Relaxed surfaces of Sn2SbTe (R-3m)

Miller indices refer to the conventional cell with roughly a = 4.3 Å, c = 46.9 Å. A slab's termination, or an adsorbate's site, needn't be the most stable one. Unless it was free, the lattice is the bulk crystal's, which may come from another functional.

A (0001) slab (2 Sb, 4 Sn and 2 Te atoms), relaxed in r2SCAN:
8
Lattice="4.2367 0 0 -2.1183 3.6691 0 0 0 27.1402" pbc="T T F"
Te 0 0 7.023
Sn 2.118 1.223 8.656
Sb 0 2.446 10.89
Sn 0 0 12.425
Sn 2.118 1.223 14.715
Sb 0 2.446 16.25
Sn 0 0 18.485
Te 2.118 1.223 20.118

A (0001) slab with CO added as an adsorbate (1 C, 1 O, 6 Sb, 12 Sn and 6 Te atoms), relaxed in r2SCAN with the first 18 atoms held:
26
Lattice="0 7.3382 0 -6.355 3.6691 0 0 0 27.1402" pbc="T T F"
Te 0 0 5.773
Te -2.118 3.669 5.773
Te -4.237 7.338 5.773
Sn -2.118 1.223 7.406
Sn -4.237 4.892 7.406
Sn 0 4.892 7.406
Sb -4.237 2.446 9.64
Sb 0 2.446 9.64
Sb -2.118 6.115 9.64
Sn 0 0 11.175
Sn -2.118 3.669 11.175
Sn -4.237 7.338 11.175
Sn -2.118 1.223 13.465
Sn -4.237 4.892 13.465
Sn 0 4.892 13.465
Sb -4.237 2.446 15
Sb 0 2.446 15
Sb -2.118 6.115 15
Sn -2.116 3.667 17.225
Sn -4.237 7.339 17.225
Sn -0.003 7.337 17.225
Te -4.237 4.891 18.858
Te 0 4.891 18.863
Te -2.118 8.56 18.863
C -4.237 4.941 22.96
O -4.237 6.066 23.025

A (0001) slab with CO2H added as an adsorbate (1 C, 1 H, 2 O, 6 Sb, 12 Sn and 6 Te atoms), relaxed in r2SCAN with the first 18 atoms held:
28
Lattice="0 7.3382 0 -6.355 3.6691 0 0 0 27.1402" pbc="T T F"
Te 0 0 5.773
Te -2.118 3.669 5.773
Te -4.237 7.338 5.773
Sn -2.118 1.223 7.406
Sn -4.237 4.892 7.406
Sn 0 4.892 7.406
Sb -4.237 2.446 9.64
Sb 0 2.446 9.64
Sb -2.118 6.115 9.64
Sn 0 0 11.175
Sn -2.118 3.669 11.175
Sn -4.237 7.338 11.175
Sn -2.118 1.223 13.465
Sn -4.237 4.892 13.465
Sn 0 4.892 13.465
Sb -4.237 2.446 15
Sb 0 2.446 15
Sb -2.118 6.115 15
Sn -6.316 3.775 17.149
Sn -4.011 7.228 17.098
Sn -2.212 3.571 17.175
Te -6.342 8.558 18.79
Te -4.214 4.863 18.877
Te -2.08 8.529 18.873
H -5.587 10.461 20.781
C -0.632 5.498 20.871
O -1.537 4.954 21.406
O -6.245 10.122 21.413
